Relaxed point defects in PbZn6Ga8Se20 (I-4)

Each is one defect in a periodic cell, named by the atoms that it adds and removes. Nearby atoms may have rearranged, and its site needn't be the most stable one. Unless it was free, the lattice is the bulk crystal's, which may come from another functional.

One interstitial Ag atom (AgGa16Pb2Se40Zn12, net moment 1 μB), relaxed in r2SCAN+rVV10 with the lattice free:
71
Lattice="0 0 -11.0401 -12.4798 0 0 0 12.4798 0" pbc="T T T"
Zn -8.655 1.225 -10.998
Zn -3.859 11.18 -10.998
Se -11.819 4.167 -9.738
Se -0.695 8.239 -9.738
Se -6.821 1.945 -9.604
Se -3.098 2.94 -9.642
Se -8.105 5.513 -9.564
Se -4.409 6.892 -9.564
Se -9.416 9.465 -9.642
Se -5.693 10.46 -9.604
Se -10.382 0.469 -9.391
Se -2.132 11.936 -9.391
Ga -3.808 4.864 -8.394
Ga -8.706 7.542 -8.394
Ag -0.017 6.203 -8.285
Zn -6.257 12.442 -8.285
Ga -11.158 2.411 -8.177
Ga -1.356 9.994 -8.177
Se -5.75 4.088 -7.179
Se -6.764 8.317 -7.179
Se -4.274 0.527 -6.966
Se -0.707 1.81 -7.006
Se -11.807 10.595 -7.006
Se -8.24 11.879 -6.966
Se -9.234 3.121 -6.929
Se -3.28 9.284 -6.929
Se -2.053 5.524 -6.832
Se -10.461 6.881 -6.832
Zn -4.994 2.361 -5.572
Zn -7.52 10.044 -5.572
Ga -8.745 1.198 -5.498
Ga -1.268 3.628 -5.499
Pb -6.257 6.203 -5.529
Ga -11.246 8.777 -5.499
Ga -3.769 11.207 -5.498
Zn -0.017 12.442 -5.5
Zn -10.043 4.843 -5.412
Zn -2.471 7.562 -5.412
Se -6.872 1.756 -4.065
Se -3.2 3.178 -4.108
Se -11.941 4.219 -4.081
Se -0.573 8.186 -4.081
Se -9.314 9.227 -4.108
Se -5.642 10.649 -4.065
Se -10.627 0.669 -4.05
Se -1.887 11.736 -4.05
Se -8.32 5.621 -3.845
Se -4.194 6.784 -3.845
Ga -2.579 1.228 -2.829
Zn -0.017 6.203 -2.765
Ga -9.934 11.177 -2.829
Ga -7.523 3.64 -2.701
Ga -4.991 8.765 -2.701
Se -0.599 2.026 -1.685
Se -11.915 10.379 -1.685
Se -4.464 0.577 -1.465
Se -5.55 4.333 -1.48
Se -6.964 8.073 -1.48
Se -8.05 11.828 -1.465
Se -9.472 3.02 -1.422
Se -2 5.647 -1.449
Se -10.514 6.759 -1.449
Se -3.042 9.386 -1.422
Zn -1.376 3.749 -0.118
Zn -11.138 8.657 -0.118
Ga -5.022 2.451 -0.032
Ga -9.923 4.952 -0.031
Zn -6.257 6.203 -0.03
Ga -2.591 7.454 -0.031
Ga -7.492 9.955 -0.032
Pb -0.017 12.442 -0.001
